Relaxed structures from a DFT study of randomly placed Ca atoms on Si sites in CaSi2 (R-3m); 6.1 per 100 lattice sites, or 9% of the Si sites

They can include metastable forms, forms that only their symmetry keeps from distorting, and reference structures, such as a clean host or a free molecule. Many lattices were held, and may come from another functional. Learned potentials proposed many of the starting structures, and made any amorphous part.

A periodic cell (78 Ca and 120 Si atoms), relaxed in PBEsol with the lattice free:
198
Lattice="7.965 -9.2115 9.9181 10.0148 -7.8952 -9.8178 11.9604 13.6592 -0.1489" pbc="T T T"
Si 18.046 1.178 -9.795
Ca 20.039 2.609 -7.97
Ca 10.099 -7.878 -7.705
Ca 12.081 -4.601 -7.665
Ca 14.181 -1.339 -7.706
Ca 18.053 -1.302 -7.742
Ca 16.036 1.552 -7.684
Ca 16.044 -4.654 -7.507
Ca 18.037 6.279 -7.112
Si 17.695 3.372 -6.056
Si 12.234 -6.878 -5.451
Si 8.534 -6.693 -5.49
Si 10.248 -3.464 -5.5
Si 16.188 -0.361 -5.463
Si 14.054 2.129 -5.525
Si 22.156 3.29 -5.512
Si 14.078 -3.503 -5.449
Si 12.368 -0.019 -5.42
Si 16.037 -6.912 -5.337
Si 17.966 -3.563 -5.333
Si 24.048 -0.077 -5.305
Si 15.807 7.054 -5.309
Si 14.054 -10.347 -5.244
Si 6.13 -3.849 -5.134
Ca 19.864 0.981 -5.062
Si 16.26 1.957 -4.655
Si 13.639 6.358 -4.695
Si 10.347 -8.013 -4.566
Si 10.382 -1.272 -4.559
Si 12.125 -4.626 -4.515
Si 14.166 -1.272 -4.484
Si 18.173 -1.345 -4.539
Si 24.07 2.205 -4.469
Ca 19.811 4.425 -4.511
Si 14.104 -8.033 -4.375
Si 15.967 -4.664 -4.418
Si 8.318 -4.578 -4.42
Si 17.051 5.209 -4.389
Si 15.925 9.229 -4.385
Si 18.013 -7.913 -4.348
Si 19.989 -4.525 -4.331
Si 22.051 -1.112 -4.344
Si 12.307 1.954 -3.963
Ca 14.386 4.07 -3.196
Ca 16.283 -0.191 -2.46
Ca 11.881 6.973 -2.48
Ca 11.954 -6.817 -2.411
Ca 7.841 -6.684 -2.45
Ca 10.079 -3.42 -2.37
Ca 13.935 -3.365 -2.361
Ca 11.842 -0.357 -2.372
Ca 7.938 -0.137 -2.368
Ca 22.087 3.182 -2.362
Ca 10.276 3.493 -2.367
Ca 13.959 10.291 -2.419
Ca 16.031 -13.337 -2.345
Ca 22.277 -3.565 -2.322
Ca 17.76 -3.44 -2.318
Ca 17.658 3.205 -2.279
Ca 15.899 6.971 -2.321
Ca 13.978 -10.182 -2.15
Ca 17.993 -10.166 -2.245
Ca 15.923 -6.842 -2.229
Ca 20.007 -6.824 -2.157
Ca 5.976 -3.402 -2.207
Ca 24.022 -0.054 -2.174
Ca 3.917 -0.212 -2.105
Ca 20.098 -0.403 -1.951
Ca 13.722 1.77 -1.189
Si 19.834 4.529 -0.833
Si 8.186 4.489 -0.57
Si 9.846 -5.703 -0.512
Si 13.747 -5.588 -0.499
Si 9.97 1.15 -0.505
Si 5.989 1.236 -0.542
Si 12.18 4.476 -0.53
Si 15.907 4.519 -0.452
Si 10.017 7.902 -0.459
Si 17.942 7.975 -0.481
Si 12.028 11.312 -0.488
Si 11.802 -8.974 -0.448
Si 24.489 -2.468 -0.366
Si 7.999 -2.308 -0.409
Si 18.03 1.044 -0.354
Si 2.07 1.252 -0.376
Si 13.959 7.958 -0.419
Si 20.015 -9.195 -0.275
Si 22.231 -5.847 -0.315
Si 11.932 -2.247 -0.302
Si 15.779 -2.167 -0.344
Ca 27.262 -1.926 -0.335
Si 17.929 -12.388 -0.177
Si 17.788 -5.518 -0.193
Si 28.016 -4.589 -0.151
Si 4.04 -2.336 -0.213
Si 15.981 -8.996 -0.123
Si 13.998 -12.461 -0.042
Si 22.198 -8.252 -0.017
Si 21.974 0.979 -0.04
Si 20.147 -11.557 0.091
Si 13.798 -7.862 0.062
Si 18.001 -1.337 0.137
Si 13.83 -0.865 0.069
Si 19.985 2.318 0.135
Si 6.1 5.385 0.066
Si 17.926 5.679 0.126
Si 17.963 -14.755 0.162
Si 9.751 -7.97 0.204
Si 11.774 -4.503 0.177
Si 15.676 -4.451 0.165
Si 7.998 2.239 0.231
Si 10.189 5.608 0.222
Si 11.908 -11.211 0.309
Ca 25.264 -5.242 0.347
Si 2.032 -1.148 0.303
Si 6.048 -1.074 0.268
Si 9.926 -1.104 0.285
Si 16.065 2.23 0.253
Si 14.003 5.686 0.337
Si 11.978 9.045 0.294
Si 15.964 9.063 0.316
Si 18.036 -7.854 0.381
Si 7.96 -4.547 0.354
Ca 19.988 -3.772 0.603
Si 22.765 -3.71 0.643
Si 11.692 2.384 0.561
Si 15.976 -11.252 0.714
Si 4.072 1.695 0.822
Si 25.173 -0.677 1.118
Ca 11.701 -6.64 1.949
Ca 20.565 -7.378 2.024
Ca 13.798 -9.837 2.053
Ca 15.338 -6.592 2.143
Si 18.16 -6.072 2.136
Ca 13.732 -3.185 2.098
Ca 17.933 3.471 2.141
Ca 21.726 3.542 2.108
Ca 18.432 -10.356 2.216
Ca 22.413 -1.361 2.156
Ca 15.864 0.022 2.176
Ca 19.587 0.298 2.233
Ca 13.926 3.376 2.233
Ca 15.968 6.805 2.24
Ca 14.001 10.135 2.236
Ca 7.892 -6.835 2.307
Ca 6.027 -3.439 2.319
Ca 9.919 -3.378 2.28
Ca 17.319 -3.271 2.311
Ca 7.992 0.021 2.319
Ca 11.879 0.027 2.269
Ca 16.14 -13.671 2.41
Ca 9.848 3.442 2.41
Ca 12.073 6.753 2.351
Ca 4.055 -0.453 2.49
Ca 24.071 1.309 2.833
Ca 23.021 -4.628 3.343
Si 13.522 -5.425 4.155
Si 19.618 -1.981 4.207
Ca 15.85 -10.947 4.296
Ca 19.79 -4.899 4.315
Si 15.915 4.547 4.287
Si 19.881 4.498 4.3
Si 9.86 -5.749 4.405
Si 7.96 -2.219 4.415
Si 11.859 -2.235 4.39
Si 15.782 -2.087 4.424
Si 13.86 1.101 4.351
Si 17.784 1.246 4.354
Si 5.97 -5.701 4.454
Si 9.939 1.131 4.516
Si 21.738 1.127 4.46
Si 11.932 4.539 4.486
Ca 17.646 -7.698 4.633
Ca 12.29 -8.139 4.875
Si 17.899 3.462 5.216
Si 9.99 -10.2 5.343
Si 9.908 -3.443 5.336
Si 13.852 -3.302 5.268
Si 17.749 -3.22 5.293
Si 15.858 0.127 5.326
Si 19.725 0.123 5.326
Si 13.929 3.341 5.258
Si 13.272 -10.798 5.393
Si 7.86 -6.904 5.352
Si 6.074 -3.416 5.406
Si 11.884 -0.016 5.369
Si 16.052 6.774 5.361
Si 11.84 -5.404 5.831
Ca 14.749 -5.847 6.832
Ca 15.969 4.269 7.168
Ca 9.423 -5.695 7.419
Ca 11.928 -2.44 7.445
Ca 15.985 -2.354 7.447
Ca 13.879 0.76 7.424
Ca 19.96 4.456 7.42
Ca 17.879 1.057 7.53
Ca 12.14 -5.581 8.824
Si 14.161 -1.55 9.496

A periodic cell (78 Ca and 120 Si atoms), relaxed in PBEsol with the lattice free:
198
Lattice="8.2023 -9.1162 9.8402 -13.8701 -9.9196 -0.0723 8.1549 -11.4021 -9.8089" pbc="T T T"
Si -1.812 -19.084 -9.468
Si 6.141 -12.597 -9.164
Ca 0.37 -14.955 -8.368
Ca 0.279 -18.054 -7.568
Ca -3.82 -17.997 -7.565
Ca 6.679 -15.163 -7.618
Ca 4.015 -11.133 -7.58
Ca -1.724 -21.369 -7.52
Ca 8.223 -11.34 -7.498
Ca 3.387 -15 -7.318
Ca -2.492 -14.716 -7.307
Ca 5.861 -12.762 -5.662
Si 6.327 -17.288 -5.49
Si -5.7 -16.726 -5.451
Si 1.242 -15.798 -5.488
Si -0.285 -13.784 -5.497
Si 2.102 -10.107 -5.452
Si -1.558 -23.709 -5.353
Si -3.895 -20.211 -5.442
Si 0.839 -19.905 -5.44
Si -1.9 -16.924 -5.397
Si 6.193 -10.063 -5.422
Si 4.403 -6.829 -5.411
Si 8.361 -13.845 -5.339
Si -4.141 -13.643 -5.194
Ca 2.379 -13.127 -4.967
Ca 3.37 -18.066 -4.659
Si 8.392 -18.225 -4.593
Si -3.83 -18.032 -4.513
Si -7.584 -17.856 -4.5
Si 0.15 -17.752 -4.467
Si 0.392 -24.836 -4.414
Si 2.545 -21.319 -4.389
Si 6.28 -15.168 -4.429
Si 10.331 -14.889 -4.417
Si -3.944 -11.446 -4.372
Si 0.193 -11.378 -4.374
Si 8.104 -11.439 -4.407
Si 4.129 -10.901 -4.42
Si 2.507 -7.792 -4.366
Si -2.127 -14.716 -4.306
Si -6.073 -14.653 -4.228
Ca -1.455 -21.036 -4.145
Ca 6.483 -17.506 -2.456
Ca -5.582 -17.182 -2.482
Ca 1.651 -16.179 -2.458
Ca -8.153 -12.914 -2.51
Ca 0.396 -27.114 -2.354
Ca 8.508 -20.306 -2.442
Ca 0.87 -19.668 -2.362
Ca 4.282 -13.194 -2.445
Ca 1.982 -3.494 -2.447
Ca -1.626 -23.851 -2.301
Ca 2.305 -23.579 -2.259
Ca 4.756 -20.696 -2.346
Ca -4.037 -20.187 -2.287
Ca 10.289 -17.11 -2.29
Ca -1.95 -16.909 -2.257
Ca 8.142 -13.826 -2.341
Ca 6.163 -10.2 -2.257
Ca -6.009 -10.059 -2.278
Ca 2.218 -10.103 -2.301
Ca 4.29 -6.819 -2.263
Ca 6.388 -23.802 -2.197
Ca -0.149 -13.456 -2.212
Ca -1.704 -10.33 -2.234
Ca 0.452 -6.714 -2.19
Ca -3.957 -13.474 -2.146
Si 3.526 -18.181 -1.816
Ca -6.98 -15.144 -0.87
Si 8.514 -22.529 -0.781
Si -3.749 -8.826 -0.735
Si -3.759 -22.554 -0.593
Si -1.779 -19.255 -0.551
Ca 4.739 -15.693 -0.573
Si -1.705 -5.615 -0.649
Si 2.134 -12.464 -0.489
Si 2.3 -25.909 -0.441
Si 0.302 -22.293 -0.378
Si -9.991 -12.082 -0.435
Si 0.294 -9.02 -0.421
Si 2.334 -5.605 -0.352
Si 12.454 -22.743 -0.324
Si 14.298 -19.474 -0.255
Si -5.813 -19.138 -0.285
Si 12.284 -15.999 -0.34
Si -4.048 -15.751 -0.297
Si -5.969 -12.322 -0.306
Si 4.234 -9.095 -0.322
Si -0.015 -2.215 -0.337
Si 6.555 -19.526 -0.153
Si 10.37 -19.394 -0.201
Si -0.066 -15.721 -0.2
Si 6.077 -12.832 -0.194
Si -1.946 -12.327 -0.204
Si -7.843 -8.725 -0.199
Si 7.909 -15.873 -0.09
Si -5.939 -5.388 -0.08
Si 6.51 -25.85 -0.006
Si 4.287 -22.54 -0.037
Si 10.193 -14.93 0.148
Si -9.561 -14.358 0.096
Si -1.702 -7.883 0.1
Si -3.669 -4.565 0.136
Si 0.365 -24.662 0.202
Ca 2.351 -20.23 0.211
Si -3.765 -18.063 0.229
Si 0.133 -18.09 0.237
Si 2.074 -14.722 0.156
Si 8.07 -11.555 0.151
Si 4.162 -11.405 0.236
Si 0.205 -11.285 0.247
Si -3.934 -11.051 0.187
Si -5.716 -7.756 0.223
Si 6.179 -7.844 0.167
Si 0.281 -4.542 0.152
Si 2.389 -28.181 0.285
Si 4.31 -24.901 0.272
Si -1.844 -21.466 0.258
Si 4.52 -18.417 0.288
Si -7.925 -11.059 0.289
Si 2.288 -7.902 0.287
Si 6.574 -21.86 0.374
Si 10.402 -21.789 0.444
Si 12.358 -18.206 0.354
Si -2.08 -14.595 0.445
Si -11.934 -11.017 0.359
Si 8.415 -18.184 0.482
Si -5.363 -14.217 1.041
Si 6.411 -14.58 1.422
Ca -4.014 -20.376 2.014
Ca -3.57 -6.941 2.001
Ca 0.502 -26.947 2.194
Ca -1.507 -23.659 2.218
Ca 2.263 -23.629 2.238
Ca 2.147 -16.949 2.208
Ca 3.799 -13.516 2.226
Ca 8.814 -13.538 2.234
Ca 2.224 -10.156 2.215
Ca -1.671 -10.098 2.194
Ca 0.296 -6.82 2.17
Ca 4.254 -6.757 2.245
Ca 2.263 -3.454 2.242
Ca 8.387 -20.512 2.326
Ca 6.117 -17.245 2.282
Ca 10.449 -16.943 2.345
Ca -5.704 -16.803 2.292
Ca -1.889 -16.806 2.334
Ca 0.122 -13.563 2.277
Ca 6.155 -10.245 2.258
Ca -5.816 -9.992 2.266
Ca 4.601 -20.595 2.429
Ca -0.148 -20.255 2.363
Ca -7.765 -13.312 2.363
Ca -3.565 -12.963 2.577
Si 2.274 -19.286 4.323
Si -5.85 -18.981 4.277
Si 3.863 -15.556 4.319
Si -3.595 -9.225 4.271
Si 0.303 -9.044 4.311
Si 4.15 -9.034 4.324
Si 0.478 -22.446 4.421
Si -7.675 -15.68 4.415
Si 10.531 -12.767 4.428
Si 2.034 -12.325 4.392
Si 2.2 -5.685 4.353
Si 6.376 -19.729 4.463
Si 0.093 -15.788 4.45
Si -3.762 -15.537 4.502
Ca 6.576 -14.085 4.543
Si -5.829 -12.178 4.507
Si -1.668 -12.388 4.57
Ca 8.036 -17.461 4.935
Si 9.367 -14.89 4.879
Ca -2.883 -19.653 4.966
Si 8.279 -11.453 5.008
Si 0.237 -20.129 5.245
Si -1.39 -23.652 5.342
Si 2.025 -16.913 5.326
Si 3.969 -13.367 5.268
Si -1.607 -10.127 5.301
Si 2.212 -10.113 5.304
Si -5.675 -16.754 5.396
Si -1.888 -16.769 5.434
Si 0.229 -13.552 5.445
Si 6.082 -10.024 5.373
Si 4.142 -6.816 5.351
Si -3.817 -13.29 5.48
Ca 4.6 -17.858 5.597
Ca -5.77 -19.012 7.421
Ca 6.211 -12.234 7.414
Ca 4.028 -15.437 7.511
Ca 2.276 -12.379 7.475
Ca 4.14 -9.03 7.484
Ca -3.712 -15.592 7.578
Ca -1.495 -18.789 7.71
Ca 0.239 -15.623 7.659
Si -3.758 -17.901 9.429

A periodic cell (78 Ca and 120 Si atoms), relaxed in PBEsol with the lattice free:
198
Lattice="-7.88 -9.1031 9.8915 14.0173 1.0669 10.0016 -7.9055 11.2922 9.7967" pbc="T T T"
Ca 0.102 0.079 2.319
Ca -2.381 -1.467 3.963
Si 1.999 1.042 4.545
Si -2.06 1.231 4.524
Si 0.09 -2.419 4.617
Si 0.025 -0.027 5.417
Si -1.867 3.45 5.391
Si -4.128 0.085 5.464
Si -1.879 -3.219 6.046
Ca 4.12 -0.569 5.956
Ca -5.795 8.079 7.385
Ca 0.254 -2.381 7.646
Ca -1.848 0.91 7.62
Ca -3.838 4.097 7.599
Ca 0.07 4.342 7.633
Ca 1.889 1.249 7.654
Ca 9.92 1.176 7.708
Ca -5.754 0.858 7.804
Ca 6.222 1.295 7.781
Ca -3.717 -2.184 7.963
Si 2.859 -1.422 8.73
Si 5.318 -1.305 9.077
Si -3.894 -4.795 9.399
Si -3.905 9.038 9.444
Si -1.957 5.515 9.472
Si -5.633 5.621 9.495
Si 1.968 5.62 9.503
Si 0.035 -4.691 9.594
Si -3.769 2.004 9.62
Si 4.025 2.228 9.61
Si -5.872 -1.296 9.848
Si 0.102 2.048 9.805
Si 8.06 2.311 9.783
Si -1.641 -1.319 9.877
Si -7.746 6.632 9.88
Si -5.78 3.235 9.997
Si 7.908 -0.026 10.136
Si 6.012 3.436 10.134
Si -3.914 -7.031 10.227
Si -7.859 -6.835 10.164
Si -1.99 -3.652 10.235
Si 1.961 -3.386 10.151
Si 2.029 3.397 10.222
Si -0.016 6.655 10.23
Si -3.783 6.79 10.241
Si -5.908 10.088 10.247
Si -5.733 -3.641 10.262
Si -3.741 -0.267 10.288
Si -1.878 3.267 10.261
Si 3.839 0.02 10.4
Si 12.03 0.065 10.362
Ca 0.994 -0.592 10.601
Ca -8.291 0.04 10.643
Ca 7.779 -2.313 11.916
Ca -7.591 4.087 11.984
Ca 9.835 1.388 12.107
Ca -3.852 4.436 12.148
Ca -5.968 7.692 12.065
Ca -9.665 -5.686 12.161
Ca 3.978 -2.374 12.185
Ca -1.83 0.975 12.215
Ca 6.027 1.121 12.237
Ca 0.018 4.394 12.184
Ca 3.976 4.528 12.208
Ca -1.872 7.784 12.171
Ca 1.874 7.856 12.162
Ca -5.798 -5.879 12.264
Ca -1.944 -5.876 12.276
Ca -0.171 -2.768 12.337
Ca -3.807 -2.458 12.272
Ca -5.467 0.946 12.304
Ca -3.938 11.12 12.339
Ca 2.223 1.473 12.4
Ca 7.923 4.321 12.424
Ca -7.328 -2.626 12.472
Ca -10.251 2.572 13.659
Ca -9.199 6.135 14.045
Si -3.932 8.446 14.083
Si 1.901 -1.169 14.189
Si -9.253 -1.216 14.254
Si -7.499 1.873 14.309
Si 0.051 2.125 14.336
Si -5.935 5.34 14.254
Si -1.89 5.485 14.321
Si 1.859 5.638 14.271
Si -0.04 9.075 14.3
Si -3.809 -4.702 14.426
Si 0.078 -4.692 14.439
Si 3.967 -4.601 14.366
Si -1.927 -1.286 14.378
Si 6.034 -1.344 14.409
Si -3.773 2.178 14.395
Si 5.882 5.701 14.382
Si 3.71 9.066 14.434
Si -1.873 -7.952 14.477
Si -7.67 -4.757 14.457
Si -5.693 -1.324 14.487
Si 3.997 2.287 14.495
Si 7.99 2.264 14.52
Ca 9.175 -2.417 15.04
Si -11.422 -0.252 14.994
Si -11.952 4.607 15.126
Si 3.902 -2.301 15.248
Si -7.736 4.042 15.219
Si 8.097 4.696 15.225
Si -5.925 7.599 15.152
Si -1.839 7.736 15.171
Si 0.025 -2.388 15.283
Si 5.974 0.885 15.296
Si -1.881 0.981 15.297
Si 2.006 1.074 15.275
Si 0.011 4.348 15.271
Si -3.879 4.459 15.311
Si 1.808 7.906 15.261
Si 5.683 7.955 15.3
Si -0.011 11.303 15.335
Si -5.744 -5.828 15.372
Si -1.862 -5.753 15.398
Si 2.057 -5.738 15.37
Si -7.649 -2.536 15.432
Si -3.797 -2.474 15.387
Si -5.621 0.917 15.402
Si 3.767 4.68 15.362
Si -9.23 0.727 15.577
Ca 5.936 3.378 16.345
Ca -11.79 2.059 17.059
Ca -3.841 7.86 17.1
Ca 1.752 -1.067 17.183
Ca 1.613 5.856 17.231
Ca -9.808 5.435 17.312
Ca -9.758 -1.357 17.44
Ca -0.142 2.083 17.399
Ca -6.034 5.362 17.385
Ca 6.633 6.092 17.367
Ca 0.156 -4.722 17.458
Ca 4.043 -4.546 17.532
Ca -5.902 -1.27 17.493
Ca 5.88 -1.165 17.547
Ca -2.122 -1.135 17.451
Ca -7.686 2.074 17.497
Ca -3.842 2.173 17.545
Ca -0.068 9.064 17.5
Ca 3.958 9.087 17.496
Ca 7.968 -4.837 17.572
Ca -3.835 -4.631 17.551
Ca -1.887 5.383 17.553
Ca 3.517 2.238 17.734
Si 3.612 -0.253 19.187
Si -13.816 3.181 19.247
Si -9.848 3.169 19.236
Si 6.011 3.682 19.245
Si -7.922 -0.165 19.442
Ca 4.083 5.862 19.381
Si 6.145 10.069 19.417
Si 2.059 10.252 19.433
Si 6.168 -3.427 19.536
Si -4.127 -0.098 19.473
Si -5.889 3.26 19.461
Si -4.038 6.485 19.529
Si 4.028 -6.759 19.579
Si 1.598 1.042 19.609
Si -0.011 6.583 19.647
Si 1.993 7.864 19.593
Si -1.752 3.303 19.662
Si -0.235 -0.386 19.823
Si -2.094 7.815 19.849
Si -3.95 -2.367 19.968
Si -2.142 0.989 20.009
Si 2.062 -5.346 20.051
Ca -1.258 -2.993 20.137
Si -7.91 4.337 20.071
Ca 1.952 -2.464 20.221
Si -9.854 1.008 20.189
Si -6.035 1.039 20.208
Ca 1.137 3.867 20.171
Si -3.869 4.258 20.202
Si 4.663 -1.858 20.595
Si 4.043 3.423 20.744
Ca 4.09 8.848 21.34
Ca -5.894 5.493 22.039
Ca 2.95 0.421 22.08
Ca -0.334 1.829 22.132
Ca -1.918 5.455 22.066
Ca 1.898 6.243 22.145
Si 0.396 -1.317 22.248
Ca -2.471 -1.033 22.235
Ca -4.064 2.146 22.162
Ca -7.926 2.198 22.16
Si 0.825 4.049 23.79
Si -0.168 -0.211 24.304
Si -2.175 3.216 24.275
Si -5.946 3.286 24.275
Si -0.126 6.331 24.254
Ca 2.297 -2.206 24.376
Si -0.135 2.183 25.093
Si -2.129 5.453 25.225
Si -4.075 2.169 25.279
Ca -1.975 3.261 27.364

A periodic cell (66 Ca and 132 Si atoms), relaxed in PBEsol with the lattice free:
198
Lattice="7.6968 -8.8905 9.941 9.6292 -7.7758 -9.9443 11.5757 13.3592 -0.0027" pbc="T T T"
Si 17.345 1.13 -9.545
Ca 9.627 -7.775 -7.564
Ca 11.558 -4.436 -7.564
Ca 15.412 -4.433 -7.565
Ca 13.488 -1.098 -7.565
Ca 17.342 -1.094 -7.566
Ca 15.418 2.241 -7.565
Ca 19.273 2.244 -7.566
Ca 17.349 5.579 -7.566
Si 13.479 -9.997 -5.456
Si 11.555 -6.662 -5.456
Si 15.409 -6.658 -5.456
Si 9.632 -3.327 -5.456
Si 13.486 -3.323 -5.456
Si 17.34 -3.32 -5.457
Si 11.562 0.012 -5.456
Si 15.417 0.015 -5.457
Si 19.271 0.019 -5.458
Si 23.125 0.023 -5.459
Si 13.493 3.35 -5.457
Si 17.347 3.354 -5.458
Si 21.201 3.358 -5.458
Si 15.424 6.689 -5.457
Si 19.277 6.693 -5.458
Si 9.629 -7.776 -4.491
Si 13.482 -7.772 -4.492
Si 17.336 -7.768 -4.493
Si 7.705 -4.442 -4.491
Si 11.559 -4.437 -4.492
Si 15.413 -4.433 -4.493
Si 19.267 -4.43 -4.494
Si 9.635 -1.102 -4.491
Si 13.49 -1.099 -4.492
Si 17.344 -1.095 -4.494
Si 21.198 -1.091 -4.494
Si 11.566 2.236 -4.492
Si 15.42 2.24 -4.493
Si 19.274 2.244 -4.494
Si 23.128 2.248 -4.495
Si 13.497 5.575 -4.492
Si 17.351 5.578 -4.494
Si 15.427 8.913 -4.493
Ca 15.404 -13.332 -2.384
Ca 13.48 -9.996 -2.384
Ca 17.334 -9.992 -2.384
Ca 7.703 -6.666 -2.382
Ca 11.557 -6.661 -2.383
Ca 15.411 -6.657 -2.384
Ca 19.265 -6.653 -2.385
Ca 5.78 -3.331 -2.382
Ca 9.633 -3.326 -2.383
Ca 13.487 -3.322 -2.384
Ca 17.342 -3.319 -2.385
Ca 21.196 -3.315 -2.386
Ca 25.05 -3.311 -2.387
Ca 7.71 0.008 -2.382
Ca 11.564 0.012 -2.383
Ca 15.418 0.016 -2.384
Ca 19.272 0.02 -2.385
Ca 23.126 0.024 -2.386
Ca 9.64 3.347 -2.383
Ca 13.495 3.351 -2.384
Ca 17.349 3.355 -2.385
Ca 21.202 3.359 -2.386
Ca 11.571 6.685 -2.383
Ca 15.425 6.689 -2.384
Ca 13.502 10.024 -2.384
Si 13.478 -12.221 -0.404
Si 17.331 -12.217 -0.405
Si 11.554 -8.886 -0.403
Si 15.408 -8.882 -0.404
Si 19.261 -8.878 -0.404
Si 23.116 -8.874 -0.405
Si 9.63 -5.551 -0.402
Si 13.484 -5.547 -0.403
Si 17.338 -5.543 -0.404
Si 21.192 -5.54 -0.405
Si 25.047 -5.536 -0.406
Si 3.853 -2.22 -0.402
Si 7.707 -2.216 -0.402
Si 11.561 -2.213 -0.403
Si 15.415 -2.209 -0.404
Si 19.27 -2.205 -0.405
Si 23.123 -2.201 -0.406
Si 26.977 -2.197 -0.407
Si 1.93 1.115 -0.401
Si 5.783 1.119 -0.402
Si 9.638 1.122 -0.403
Si 13.492 1.126 -0.403
Si 17.346 1.13 -0.405
Si 21.2 1.134 -0.406
Si 7.714 4.457 -0.402
Si 11.568 4.461 -0.403
Si 15.422 4.464 -0.404
Si 19.276 4.469 -0.405
Si 9.645 7.796 -0.403
Si 13.499 7.8 -0.404
Si 17.352 7.804 -0.405
Si 11.575 11.135 -0.404
Si 17.327 -14.442 0.398
Si 11.55 -11.111 0.399
Si 15.403 -11.107 0.398
Si 19.257 -11.103 0.397
Si 9.626 -7.776 0.399
Si 13.479 -7.772 0.399
Si 17.333 -7.767 0.398
Si 21.187 -7.764 0.397
Si 7.702 -4.441 0.4
Si 11.556 -4.437 0.4
Si 15.41 -4.433 0.399
Si 19.264 -4.429 0.398
Si 23.119 -4.425 0.396
Si 26.973 -4.421 0.395
Si 1.925 -1.11 0.401
Si 5.779 -1.106 0.4
Si 9.633 -1.102 0.4
Si 13.487 -1.098 0.399
Si 17.341 -1.094 0.398
Si 21.195 -1.09 0.397
Si 25.049 -1.087 0.396
Si 3.855 2.229 0.401
Si 7.709 2.233 0.4
Si 11.564 2.236 0.399
Si 15.418 2.24 0.398
Si 19.272 2.244 0.397
Si 5.785 5.568 0.4
Si 9.64 5.572 0.399
Si 13.494 5.575 0.398
Si 17.348 5.579 0.398
Si 11.571 8.91 0.399
Si 15.424 8.914 0.398
Ca 15.4 -13.331 2.378
Ca 13.477 -9.997 2.378
Ca 17.33 -9.992 2.377
Ca 7.699 -6.666 2.379
Ca 11.553 -6.661 2.379
Ca 15.407 -6.657 2.378
Ca 19.261 -6.653 2.377
Ca 5.775 -3.33 2.38
Ca 9.629 -3.326 2.379
Ca 13.483 -3.323 2.379
Ca 17.338 -3.319 2.377
Ca 21.192 -3.315 2.376
Ca 3.852 0.005 2.38
Ca 7.706 0.008 2.379
Ca 11.56 0.012 2.378
Ca 15.414 0.016 2.378
Ca 19.269 0.02 2.377
Ca 23.123 0.024 2.376
Ca 9.636 3.347 2.378
Ca 13.491 3.351 2.377
Ca 17.345 3.354 2.377
Ca 21.199 3.359 2.376
Ca 11.567 6.686 2.378
Ca 15.421 6.69 2.377
Ca 13.498 10.025 2.377
Si 13.475 -12.222 4.486
Si 11.551 -8.887 4.487
Si 15.405 -8.883 4.486
Si 5.774 -5.556 4.487
Si 9.628 -5.552 4.487
Si 13.481 -5.548 4.487
Si 17.336 -5.544 4.486
Si 7.703 -2.217 4.487
Si 11.558 -2.213 4.487
Si 15.412 -2.209 4.486
Si 19.266 -2.205 4.485
Si 9.634 1.122 4.487
Si 13.489 1.125 4.486
Si 17.343 1.129 4.485
Si 21.197 1.133 4.484
Si 11.565 4.46 4.486
Si 15.419 4.464 4.485
Si 19.273 4.468 4.484
Si 17.339 -3.319 5.45
Si 19.27 0.019 5.449
Si 13.492 3.35 5.45
Si 17.346 3.354 5.449
Si 15.422 6.689 5.449
Si 9.625 -10.001 5.451
Si 13.478 -9.997 5.45
Si 7.701 -6.666 5.451
Si 11.555 -6.662 5.451
Si 15.409 -6.658 5.45
Si 5.777 -3.332 5.452
Si 9.63 -3.327 5.451
Si 13.485 -3.323 5.451
Si 11.561 0.012 5.451
Si 15.416 0.015 5.45
Ca 11.553 -8.886 7.559
Ca 9.629 -5.551 7.56
Ca 13.483 -5.547 7.559
Ca 11.559 -2.212 7.559
Ca 15.413 -2.208 7.559
Ca 13.49 1.126 7.559
Ca 17.344 1.13 7.558
Ca 19.275 4.469 7.557
Si 11.556 -4.437 9.539
